Relaxed structures from a DFT study of a Si vacancy near the interface of SiO2 on Si0.75Ge0.25(001) strained to Si

They can include metastable forms and reference structures, such as a clean host or a free molecule. Learned potentials proposed many of the starting structures, and made any amorphous part.

A periodic cell (Ge20H6O69Si112, charge -1, net moment 1 μB), relaxed in r2SCAN:
207
Lattice="10.8886 0 0 0 10.8886 0 0.5327 0.1803 30.2467" pbc="T T T"
O 8.247 2.703 0.182
O 2.806 8.144 0.177
H 1.355 2.598 0.643
Si 3.897 9.311 0.619
Si 7.214 1.518 0.725
Si 4.303 4.067 0.671
Si 1.671 7.03 0.669
Si 7.512 7.384 0.729
Si 9.194 9.135 0.744
Si 9.396 3.572 1.008
Si 0.982 1.259 1.135
Si 2.788 5.362 1.949
Si 5.634 8.248 1.917
Si 2.807 0.039 2.022
Si 5.668 2.74 2.029
Si 8.362 5.515 1.972
Si 0.123 8.199 1.983
Si 8.433 0.053 2.055
Si 10.081 1.746 2.756
Si 1.383 3.901 3.222
Si 4.259 6.788 3.219
Si 4.231 1.403 3.343
Si 7.019 4.15 3.343
Si 6.963 9.618 3.344
Si 9.743 6.796 3.385
Si 1.511 9.525 3.371
Si 8.562 2.798 4.53
Ge 0.125 0.132 4.608
Ge 5.604 0.048 4.749
Si 2.896 2.821 4.667
Ge 0.251 5.4 4.71
Ge 5.591 5.472 4.715
Si 2.95 8.171 4.657
Si 8.356 8.229 4.671
Ge 7.128 1.464 6.003
Ge 1.565 1.417 6.076
Si 4.254 4.094 6.11
Si 9.732 4.092 6.106
Ge 1.605 6.84 6.099
Ge 7.01 6.87 6.1
Si 4.239 9.53 6.101
Si 9.698 9.599 6.052
Si 5.691 2.784 7.428
Si 0.191 8.236 7.423
Si 0.186 2.75 7.495
Si 2.94 5.461 7.509
Si 8.373 5.456 7.461
Si 5.609 8.215 7.492
Si 2.904 10.904 7.467
Si 8.374 10.928 7.469
Si 4.29 1.417 8.766
Si 1.575 4.087 8.843
Si 7.026 4.109 8.844
Si 9.727 6.852 8.787
Si 1.548 9.546 8.832
Si 6.993 9.573 8.827
Si 9.706 1.4 8.864
Si 4.268 6.852 8.873
Si 2.97 2.759 10.194
Si 8.367 2.771 10.246
Ge 11.065 5.449 10.2
Ge 5.64 5.454 10.242
Si 2.908 8.226 10.23
Si 8.366 8.195 10.155
Ge 5.589 10.938 10.204
Ge 11.061 10.887 10.244
Ge 1.613 1.396 11.617
Si 4.281 4.087 11.645
Si 9.723 4.102 11.646
Ge 1.57 6.817 11.63
Ge 7.045 6.86 11.638
Si 9.66 9.498 11.596
Si 4.23 9.597 11.629
Ge 6.95 1.438 11.655
Si 5.616 8.258 12.947
Si 8.282 10.841 12.944
Si 11.11 2.748 12.985
Si 2.97 5.451 13.023
Si 8.394 5.457 13.048
Si 10.991 8.129 12.969
Si 5.59 2.799 13.121
Si 2.919 10.928 13.089
Si 9.671 1.315 14.196
Si 4.324 6.91 14.329
Si 1.475 9.458 14.275
Si 1.614 4.076 14.367
Si 6.933 9.544 14.392
Si 4.236 1.437 14.53
Si 7.032 4.157 14.455
Si 9.697 6.824 14.461
Si 10.943 10.771 15.546
Si 8.426 2.667 15.651
Si 2.852 8.175 15.664
Ge 11.142 5.428 15.772
Ge 5.819 5.754 15.807
Si 8.308 8.224 15.782
Si 3.068 2.988 15.918
Ge 5.628 10.928 15.877
O 1.105 0.897 16.296
Si 10.116 3.643 16.939
Si 4.255 4.62 17.048
Si 7.349 1.182 17.113
Si 1.856 6.59 17.088
Si 4.006 9.616 17.07
Si 9.459 9.769 17.055
Si 0.842 2.03 17.423
O 2.352 2.646 17.42
Ge 6.98 7.183 17.497
O 3.077 5.628 17.619
O 8.421 10.927 17.62
H 3.077 10.543 17.776
O 5.069 4.008 18.322
H 9.67 4.026 18.291
O 6.856 2.038 18.419
O 1.135 7.215 18.411
O 10.039 8.983 18.381
Si 5.371 8.562 18.604
O 0.339 1.252 18.754
Si 6.359 3.424 19.091
Si 10.672 7.696 19.146
O 7.588 4.488 19.173
O 9.621 6.449 19.215
Si 8.042 6.045 19.41
O 5.956 9.866 19.442
O 4.803 7.539 19.773
Si 10.927 1.286 20.338
O 5.858 3.114 20.582
O 11.094 8.184 20.631
O 9.336 1.225 20.701
O 0.665 2.662 20.877
Si 5.641 10.439 20.928
O 4.631 0.81 20.968
O 7.784 6.32 21.011
O 0.705 10.83 20.969
O 3.256 3.017 21.183
Si 4.704 2.366 21.423
Si 4.602 7.691 21.381
O 7.033 10.951 21.544
O 1.59 5.009 21.649
Si 10.938 9.479 21.588
O 3.082 7.276 21.74
Si 8.595 0.284 21.809
Si 1.79 3.388 21.774
O 4.947 9.232 21.769
O 9.346 9.736 21.795
O 5.566 6.721 22.235
Si 7.044 6.108 22.449
Si 2.345 6.104 22.577
O 6.952 4.544 22.883
O 5.168 2.534 22.966
O 0.76 9.207 23.002
O 8.743 0.96 23.261
O 1.551 2.821 23.264
O 3.454 5.24 23.381
O 1.359 6.755 23.671
O 7.753 6.898 23.674
Si 6.16 3.482 23.831
H 1.953 3.236 24.033
Si 0.669 8.12 24.194
O 10.032 7.782 24.517
O 7.164 2.522 24.65
Si 8.052 1.17 24.702
O 5.293 4.313 24.918
Si 3.878 5.087 24.928
Si 8.621 7.217 25.011
O 7.143 10.753 25.074
O 1.37 8.707 25.505
O 2.688 4.202 25.593
O 4.009 6.545 25.587
O 9.251 1.381 25.757
O 8.833 5.865 25.885
O 7.954 8.374 25.935
O 5.426 8.772 25.916
Si 6.846 9.543 26.126
H 2.928 10.616 26.051
O 0.674 2.669 26.301
Si 4.518 7.642 26.665
Si 2.191 9.501 26.656
Si 10.097 2.206 26.854
Si 1.926 3.527 26.859
O 9.29 3.564 27.212
Si 8.916 5.137 27.338
O 3.241 8.417 27.284
O 2.97 2.549 27.601
O 6.843 10.222 27.596
O 5.093 4.145 27.682
O 5.35 6.819 27.789
O 1.185 10.079 27.775
O 1.461 4.684 27.869
O 5.257 1.458 27.998
O 7.468 5.26 28.022
O 10.331 1.199 28.095
Si 4.405 2.797 28.303
O 10.047 5.867 28.255
Si 5.903 5.398 28.351
Si 6.066 0.234 28.701
Si 11.112 10.857 28.822
Si 0.521 5.363 28.999
O 10.065 9.778 29.426
H 7.748 7.307 29.544
O 5.03 10.162 29.489
O 1.369 6.591 29.621
O 7.153 0.914 29.665
O 4.212 3.1 29.881
O 1.082 0.561 30.045
O 5.674 5.306 29.95
O 11.011 4.255 30.111

A periodic cell (Ge20H6O69Si112), relaxed in r2SCAN:
207
Lattice="10.8886 0 0 0 10.8886 0 0.5327 0.1803 30.2467" pbc="T T T"
H 1.741 2.479 0.112
O 2.785 8.216 0.192
O 8.291 2.707 0.267
Si 1.633 7.111 0.622
Si 4.384 4.084 0.678
Si 3.894 9.357 0.662
Si 7.216 1.571 0.81
Si 7.432 7.439 0.81
Si 9.14 9.164 0.836
Si 1.228 1.341 0.896
Si 9.393 3.779 0.876
Si 2.776 5.398 1.855
Si 8.29 5.544 1.983
Si 0.09 8.219 2.01
Si 5.545 8.26 1.985
Si 2.844 0.074 2.074
Si 5.667 2.765 2.127
Si 8.232 10.879 2.195
Si 10.749 2.588 2.352
Si 4.151 6.807 3.238
Si 1.472 4.029 3.322
Si 6.975 4.176 3.445
Si 9.699 6.79 3.379
Si 1.443 9.583 3.38
Si 4.316 1.362 3.476
Si 6.792 9.589 3.513
Si 9.384 1.311 3.754
Si 2.883 2.743 4.716
Ge 5.492 5.507 4.709
Si 2.85 8.187 4.663
Si 8.283 8.162 4.694
Ge 0.138 5.393 4.761
Ge 10.966 10.853 4.864
Ge 5.712 0.112 5.136
Ge 7.963 2.769 5.189
Si 4.247 4.057 6.099
Ge 1.552 6.803 6.11
Ge 6.939 6.831 6.146
Si 4.171 9.484 6.125
Ge 1.523 1.391 6.159
Si 9.662 4.093 6.208
Si 9.598 9.444 6.158
Si 5.885 2.674 7.157
Si 11.008 2.723 7.545
Si 2.899 5.396 7.53
Si 8.345 5.477 7.538
Si 0.146 8.149 7.532
Si 5.515 8.154 7.523
Si 8.198 10.808 7.462
Si 2.887 10.872 7.507
Si 4.375 1.404 8.66
Si 9.562 1.352 8.811
Si 6.984 4.041 8.791
Si 1.536 4.036 8.872
Si 4.198 6.792 8.9
Si 9.689 6.813 8.891
Si 1.505 9.527 8.859
Si 6.891 9.495 8.875
Si 2.997 2.708 10.144
Si 8.3 2.734 10.246
Ge 5.588 5.376 10.223
Si 8.318 8.16 10.211
Ge 10.967 10.847 10.225
Ge 5.532 10.917 10.218
Ge 11.036 5.386 10.255
Si 2.854 8.188 10.258
Ge 1.575 1.366 11.562
Si 4.239 4.038 11.649
Ge 6.984 6.793 11.641
Si 9.6 9.48 11.627
Si 4.178 9.566 11.639
Ge 6.901 1.405 11.668
Si 9.67 4.044 11.662
Ge 1.523 6.786 11.66
Si 5.572 8.219 12.946
Si 11.086 2.704 12.978
Si 2.934 5.413 13.03
Si 10.943 8.101 12.988
Si 8.234 10.825 12.968
Si 5.547 2.766 13.135
Si 8.348 5.412 13.058
Si 2.856 10.896 13.079
Si 9.644 1.284 14.205
Si 4.286 6.875 14.335
Si 1.431 9.431 14.288
Si 1.574 4.041 14.369
Si 6.89 9.509 14.396
Si 4.181 1.406 14.525
Si 6.987 4.123 14.473
Si 9.647 6.788 14.468
Si 10.905 10.744 15.566
Si 8.4 2.642 15.656
Si 2.821 8.15 15.666
Ge 11.103 5.398 15.772
Ge 5.78 5.73 15.819
Si 8.267 8.197 15.786
Si 3.03 2.959 15.924
Ge 5.582 10.901 15.868
O 1.065 0.869 16.315
Si 10.083 3.616 16.951
Si 7.309 1.158 17.11
Si 4.215 4.592 17.059
Si 1.819 6.567 17.086
Si 3.966 9.6 17.073
Si 9.417 9.741 17.065
Si 0.808 2.005 17.442
O 2.319 2.62 17.424
Ge 6.934 7.171 17.498
O 3.034 5.6 17.617
O 8.37 10.896 17.616
H 3.026 10.53 17.759
O 5.026 3.984 18.334
H 9.635 4.006 18.299
O 6.816 2.021 18.406
O 1.102 7.206 18.4
O 9.999 8.964 18.39
Si 5.334 8.562 18.613
O 11.197 1.243 18.78
Si 6.328 3.405 19.09
O 7.554 4.475 19.15
Si 10.64 7.673 19.146
O 9.594 6.421 19.184
Si 8.015 6.028 19.385
O 5.929 9.857 19.455
O 4.746 7.537 19.765
Si 10.922 1.256 20.37
O 5.856 3.097 20.588
O 11.062 8.146 20.634
O 9.334 1.2 20.746
O 0.679 2.617 20.921
O 4.639 0.796 21.015
O 7.76 6.33 20.976
Si 5.636 10.417 20.955
O 0.7 10.786 20.97
O 3.268 2.999 21.232
Si 4.565 7.673 21.377
Si 4.719 2.354 21.458
Si 10.931 9.44 21.597
O 7.035 10.911 21.57
O 1.589 4.978 21.677
O 3.045 7.27 21.748
Si 8.593 0.251 21.849
Si 1.797 3.358 21.813
O 4.936 9.204 21.782
O 9.344 9.705 21.827
O 5.53 6.678 22.196
Si 7.027 6.118 22.416
Si 2.334 6.086 22.593
O 6.994 4.558 22.872
O 5.215 2.541 22.991
O 0.764 9.165 23.006
O 8.744 0.917 23.306
O 1.562 2.807 23.311
O 3.474 5.257 23.391
O 7.71 6.969 23.617
O 1.347 6.717 23.699
Si 6.211 3.504 23.835
H 2.003 3.218 24.062
Si 0.655 8.088 24.203
O 10.011 7.762 24.518
Si 8.087 1.196 24.75
O 7.218 2.558 24.669
O 5.352 4.357 24.912
Si 3.931 5.115 24.926
Si 8.574 7.231 24.963
O 7.165 10.808 25.186
O 1.348 8.673 25.522
O 2.767 4.198 25.596
O 4.055 6.569 25.604
O 9.312 1.433 25.779
O 8.719 5.831 25.783
O 7.935 8.374 25.928
O 5.417 8.835 26.005
Si 6.864 9.564 26.193
H 2.829 10.623 26.152
O 0.737 2.716 26.393
Si 4.52 7.666 26.703
Si 2.125 9.46 26.702
Si 10.142 2.252 26.892
Si 2.013 3.577 26.885
O 9.327 3.618 27.234
Si 8.937 5.195 27.258
O 3.211 8.398 27.316
O 3.064 2.616 27.65
O 5.225 4.171 27.689
O 6.909 10.192 27.695
O 1.59 4.798 27.846
O 5.362 6.847 27.831
O 1.066 9.97 27.819
O 5.358 1.463 27.979
O 10.137 6.022 27.997
O 10.357 1.232 28.137
O 7.559 5.362 28.076
Si 4.535 2.819 28.288
Si 5.981 5.447 28.375
Si 6.124 0.25 28.752
Si 0.548 5.529 28.84
Si 11.064 10.841 28.854
O 1.343 6.75 29.544
O 9.955 9.867 29.531
H 7.681 7.393 29.617
O 5.046 10.229 29.554
O 7.178 0.941 29.756
O 4.419 3.084 29.882
O 10.919 4.444 29.917
O 5.753 5.339 29.983
O 1.103 0.468 30.069

A periodic cell (Ge20H6O69Si112), relaxed in r2SCAN:
207
Lattice="10.8886 0 0 0 10.8886 0 0.5327 0.1803 30.2467" pbc="T T T"
H 1.687 2.555 0.226
O 2.792 8.201 0.156
O 8.312 2.711 0.257
Si 1.66 7.087 0.611
Si 3.896 9.344 0.62
Si 7.468 7.411 0.748
Si 7.252 1.574 0.826
Si 4.491 4.097 0.754
Si 9.174 9.141 0.791
Si 1.17 1.364 0.935
Si 9.407 3.776 0.897
Si 2.794 5.366 1.863
Si 5.55 8.187 1.891
Si 2.826 0.085 2.005
Si 8.335 5.568 1.985
Si 0.128 8.231 1.974
Si 8.263 10.846 2.167
Si 5.841 2.823 2.254
Si 10.67 2.568 2.446
Si 4.195 6.76 3.223
Si 1.439 4.038 3.331
Si 1.471 9.583 3.346
Si 4.257 1.423 3.353
Si 9.731 6.852 3.361
Si 6.794 9.499 3.382
Si 7.242 4.23 3.627
Si 9.262 1.259 3.859
Si 2.871 8.171 4.647
Si 2.866 2.757 4.696
Ge 0.122 5.435 4.747
Ge 5.561 5.481 4.746
Si 8.287 8.188 4.693
Ge 5.529 10.889 4.786
Ge 10.959 10.814 4.85
Ge 7.271 1.353 5.817
Si 9.381 4.102 5.844
Ge 1.472 1.416 6.116
Si 4.241 4.05 6.105
Ge 1.575 6.798 6.113
Si 4.132 9.517 6.124
Ge 6.908 6.901 6.157
Si 9.644 9.404 6.201
Si 5.755 2.711 7.315
Si 10.832 2.769 7.344
Si 8.291 5.448 7.441
Si 2.897 5.394 7.505
Si 0.167 8.109 7.519
Si 5.502 8.223 7.526
Si 8.311 10.843 7.485
Si 2.828 10.905 7.492
Si 4.29 1.394 8.713
Si 9.624 1.374 8.828
Si 1.428 4.042 8.753
Si 6.974 4.069 8.809
Si 9.668 6.769 8.832
Si 4.193 6.811 8.88
Si 1.492 9.521 8.854
Si 6.907 9.541 8.856
Si 2.892 2.731 10.104
Si 8.303 2.739 10.23
Ge 5.58 5.409 10.22
Ge 11.009 5.381 10.219
Si 2.85 8.195 10.242
Si 8.3 8.153 10.155
Ge 5.525 10.925 10.217
Ge 10.993 10.877 10.227
Ge 1.574 1.368 11.582
Si 4.193 4.053 11.6
Ge 1.505 6.785 11.628
Ge 6.986 6.812 11.63
Si 9.594 9.477 11.58
Si 4.176 9.565 11.632
Ge 6.893 1.42 11.655
Si 9.663 4.046 11.652
Si 5.569 8.224 12.939
Si 8.225 10.817 12.935
Si 11.069 2.705 12.974
Si 2.915 5.422 13.005
Si 8.342 5.421 13.042
Si 10.929 8.109 12.957
Si 5.515 2.78 13.096
Si 2.864 10.901 13.077
Si 9.63 1.276 14.186
Si 4.277 6.875 14.315
Si 1.422 9.433 14.266
Si 1.563 4.048 14.351
Si 6.968 4.13 14.441
Si 6.883 9.517 14.384
Si 4.182 1.412 14.516
Si 9.641 6.798 14.452
Si 8.376 2.639 15.626
Si 2.811 8.15 15.643
Si 10.896 10.743 15.551
Ge 11.093 5.403 15.755
Ge 5.773 5.733 15.802
Si 8.258 8.204 15.774
Si 3.023 2.969 15.902
Ge 5.578 10.907 15.864
O 1.052 0.869 16.306
Si 10.063 3.617 16.918
Si 4.212 4.595 17.044
Si 7.303 1.164 17.101
Si 1.814 6.567 17.066
Si 3.955 9.596 17.057
Si 9.41 9.745 17.052
Si 0.796 2.015 17.423
O 2.304 2.633 17.4
Ge 6.925 7.177 17.487
O 3.029 5.603 17.601
O 8.371 10.906 17.607
H 3.013 10.525 17.74
O 5.021 3.986 18.321
H 9.604 4.004 18.263
O 6.818 2.029 18.4
O 1.099 7.21 18.38
O 9.994 8.969 18.378
Si 5.317 8.559 18.607
O 11.206 1.273 18.778
Si 6.323 3.413 19.082
O 7.546 4.486 19.149
Si 10.639 7.677 19.129
O 9.593 6.425 19.169
Si 8.013 6.038 19.376
O 5.902 9.863 19.445
O 4.742 7.535 19.768
Si 10.927 1.264 20.366
O 5.849 3.105 20.581
O 11.071 8.148 20.615
O 9.336 1.196 20.729
O 0.675 2.617 20.949
O 4.644 0.803 21.033
O 7.767 6.346 20.969
Si 5.629 10.417 20.95
O 0.705 10.789 20.953
O 3.268 3.002 21.249
Si 4.569 7.67 21.382
Si 4.724 2.364 21.465
O 7.04 10.895 21.55
Si 10.941 9.44 21.58
O 1.591 4.97 21.731
Si 8.597 0.242 21.827
Si 1.798 3.349 21.842
O 3.058 7.249 21.77
O 4.931 9.204 21.781
O 9.355 9.7 21.813
O 5.545 6.685 22.205
Si 7.046 6.133 22.414
Si 2.348 6.08 22.635
O 7.018 4.572 22.869
O 5.226 2.566 22.994
O 0.782 9.165 22.985
O 8.744 0.91 23.283
O 1.576 2.783 23.337
O 3.48 5.25 23.443
O 7.737 6.983 23.613
O 1.369 6.734 23.736
Si 6.236 3.52 23.833
H 2.047 3.167 24.083
Si 0.674 8.115 24.205
O 10.03 7.796 24.526
Si 8.104 1.199 24.729
O 7.242 2.565 24.656
O 5.4 4.374 24.93
Si 3.963 5.102 24.97
Si 8.595 7.252 24.963
O 7.178 10.818 25.182
O 1.365 8.731 25.512
O 9.345 1.444 25.736
O 2.843 4.142 25.656
O 4.075 6.557 25.651
O 8.75 5.857 25.787
O 7.949 8.39 25.931
O 5.435 8.842 26.034
Si 6.88 9.581 26.199
H 2.881 10.647 26.158
O 0.778 2.687 26.413
Si 4.533 7.675 26.732
Si 2.153 9.495 26.7
Si 10.158 2.255 26.865
Si 2.034 3.564 26.932
O 9.354 3.628 27.199
Si 8.939 5.197 27.254
O 3.216 8.414 27.319
O 6.938 10.232 27.692
O 3.04 2.641 27.803
O 5.173 4.196 27.756
O 1.556 4.816 27.82
O 1.104 10.024 27.818
O 5.367 6.87 27.878
O 5.356 1.486 27.997
O 7.54 5.331 28.041
O 10.316 1.232 28.112
O 10.106 6.015 28.053
Si 4.539 2.829 28.38
Si 5.981 5.46 28.403
Si 6.132 0.269 28.753
Si 11.059 10.869 28.833
Si 0.539 5.517 28.856
O 1.349 6.735 29.546
O 9.969 9.861 29.493
O 5.054 10.216 29.518
H 7.786 7.307 29.556
O 7.153 0.962 29.79
O 10.957 4.422 29.948
O 4.539 3.052 29.993
O 5.805 5.356 30.02
O 1.051 0.546 30.059

A periodic cell (Ge20H6O69Si112, charge +1, net moment 1 μB), relaxed in r2SCAN:
207
Lattice="10.8886 0 0 0 10.8886 0 0.5327 0.1803 30.2467" pbc="T T T"
H 1.696 2.424 0.004
O 2.783 8.204 0.182
O 8.288 2.712 0.26
Si 4.367 4.099 0.648
Si 1.628 7.1 0.603
Si 3.892 9.345 0.634
Si 1.19 1.322 0.838
Si 7.214 1.567 0.774
Si 7.418 7.398 0.807
Si 9.13 9.121 0.79
Si 9.389 3.78 0.872
Si 2.768 5.401 1.853
Si 2.796 0.06 2.008
Si 8.278 5.52 2.009
Si 0.078 8.199 1.992
Si 5.537 8.245 1.971
Si 5.654 2.768 2.075
Si 8.252 10.863 2.135
Si 10.768 2.595 2.325
Si 4.156 6.795 3.242
Si 1.454 4.049 3.324
Si 4.22 1.402 3.36
Si 9.683 6.794 3.388
Si 1.444 9.563 3.355
Si 6.943 4.13 3.451
Si 6.828 9.581 3.46
Si 9.431 1.262 3.692
Si 2.862 2.762 4.704
Ge 5.495 5.493 4.719
Si 2.851 8.181 4.658
Si 8.281 8.177 4.712
Ge 0.106 5.383 4.77
Ge 5.544 0.089 4.894
Ge 0.11 10.839 4.852
Ge 8.005 2.673 5.125
Si 4.236 4.055 6.105
Ge 1.541 6.797 6.111
Ge 6.945 6.826 6.145
Si 4.163 9.499 6.139
Ge 1.529 1.394 6.153
Si 9.64 4.051 6.227
Si 9.624 9.457 6.164
Si 5.815 2.676 7.251
Si 2.911 5.415 7.539
Si 8.338 5.463 7.541
Si 5.548 8.182 7.516
Si 2.879 10.88 7.518
Si 0.153 2.733 7.56
Si 0.159 8.146 7.55
Si 8.385 10.8 7.62
Si 4.348 1.388 8.712
Si 6.997 4.035 8.82
Si 9.66 1.387 8.908
Si 1.555 4.058 8.888
Si 4.225 6.814 8.897
Si 9.69 6.804 8.892
Si 1.52 9.52 8.878
Si 6.909 9.523 8.888
Si 2.998 2.725 10.179
Ge 5.601 5.391 10.237
Si 8.337 8.165 10.221
Si 8.321 2.747 10.29
Ge 11.046 5.396 10.272
Si 2.88 8.19 10.274
Ge 11.029 10.839 10.29
Ge 5.55 10.925 10.25
Ge 1.608 1.377 11.614
Si 9.617 9.479 11.647
Ge 6.916 1.414 11.696
Si 4.255 4.053 11.668
Si 9.688 4.061 11.695
Ge 1.539 6.792 11.674
Ge 6.998 6.803 11.658
Si 4.195 9.568 11.664
Si 11.101 2.714 13.009
Si 10.961 8.103 13.009
Si 5.587 8.222 12.969
Si 8.248 10.826 12.985
Si 2.946 5.422 13.051
Si 8.364 5.427 13.084
Si 2.887 10.901 13.114
Si 5.562 2.779 13.157
Si 9.654 1.288 14.223
Si 1.448 9.435 14.305
Si 1.59 4.051 14.395
Si 4.299 6.88 14.356
Si 6.907 9.513 14.416
Si 6.999 4.135 14.495
Si 9.664 6.798 14.494
Si 4.205 1.417 14.552
Si 10.921 10.751 15.581
Si 8.415 2.651 15.673
Si 2.833 8.155 15.684
Ge 11.117 5.404 15.797
Ge 5.794 5.74 15.84
Si 8.285 8.207 15.808
Si 3.046 2.966 15.948
Ge 5.601 10.905 15.887
O 1.084 0.892 16.301
Si 10.098 3.62 16.971
Si 7.324 1.164 17.129
Si 4.229 4.6 17.081
Si 1.832 6.576 17.111
Si 3.978 9.609 17.084
Si 9.437 9.751 17.088
O 2.333 2.623 17.443
Si 0.823 2.005 17.454
Ge 6.95 7.178 17.515
O 3.047 5.608 17.633
O 8.389 10.906 17.629
H 3.037 10.545 17.761
O 5.041 3.991 18.35
H 9.645 4.009 18.317
O 6.827 2.027 18.417
O 1.114 7.214 18.421
O 10.013 8.968 18.407
Si 5.343 8.568 18.624
O 11.203 1.214 18.768
Si 6.341 3.409 19.11
O 7.569 4.477 19.157
O 9.605 6.426 19.195
Si 10.65 7.678 19.17
Si 8.028 6.029 19.401
O 5.933 9.867 19.456
O 4.751 7.54 19.764
Si 10.924 1.252 20.362
O 5.865 3.097 20.602
O 9.335 1.2 20.729
O 11.065 8.152 20.656
O 0.68 2.626 20.882
O 4.636 0.801 21.014
O 7.758 6.334 20.984
Si 5.634 10.424 20.959
O 0.704 10.792 20.978
O 3.267 3.008 21.212
Si 4.561 7.678 21.378
Si 4.713 2.358 21.459
O 1.585 4.985 21.648
Si 10.933 9.451 21.614
O 7.035 10.917 21.568
O 3.039 7.277 21.739
Si 8.592 0.263 21.842
Si 1.791 3.366 21.785
O 4.935 9.207 21.78
O 9.346 9.718 21.839
O 5.523 6.678 22.195
Si 7.018 6.118 22.421
Si 2.323 6.089 22.574
O 6.984 4.559 22.875
O 5.193 2.548 22.995
O 0.764 9.176 23.023
O 8.736 0.951 23.29
O 1.545 2.812 23.28
O 3.459 5.255 23.375
O 7.699 6.97 23.618
O 1.333 6.713 23.68
Si 6.193 3.51 23.837
H 1.992 3.215 24.031
Si 0.648 8.079 24.201
O 10.005 7.755 24.516
Si 8.07 1.202 24.733
O 7.193 2.561 24.676
O 5.334 4.369 24.911
Si 3.908 5.118 24.911
Si 8.568 7.228 24.96
O 7.158 10.802 25.153
O 1.342 8.644 25.53
O 2.745 4.196 25.581
O 4.02 6.572 25.594
O 9.289 1.43 25.772
O 8.707 5.827 25.781
O 7.931 8.372 25.925
O 5.41 8.833 25.969
H 2.803 10.627 26.125
Si 6.855 9.562 26.161
O 0.72 2.698 26.386
Si 4.511 7.672 26.676
Si 2.119 9.458 26.688
Si 10.122 2.243 26.881
Si 1.994 3.568 26.865
O 9.321 3.613 27.24
Si 8.925 5.189 27.252
O 3.219 8.417 27.313
O 3.047 2.612 27.633
O 5.208 4.171 27.679
O 6.894 10.196 27.663
O 1.568 4.783 27.836
O 5.362 6.853 27.8
O 1.065 9.967 27.814
O 5.34 1.467 27.979
O 10.118 6.021 28
O 10.325 1.213 28.126
O 7.547 5.35 28.077
Si 4.513 2.823 28.272
Si 5.967 5.453 28.348
Si 6.118 0.248 28.723
Si 0.537 5.528 28.825
Si 11.019 10.809 28.825
O 1.345 6.745 29.527
O 9.916 9.803 29.479
O 5.056 10.219 29.541
H 7.662 7.332 29.621
O 7.181 0.935 29.727
O 4.384 3.097 29.87
O 10.915 4.464 29.93
O 5.719 5.364 29.96
O 0.997 0.422 30.096
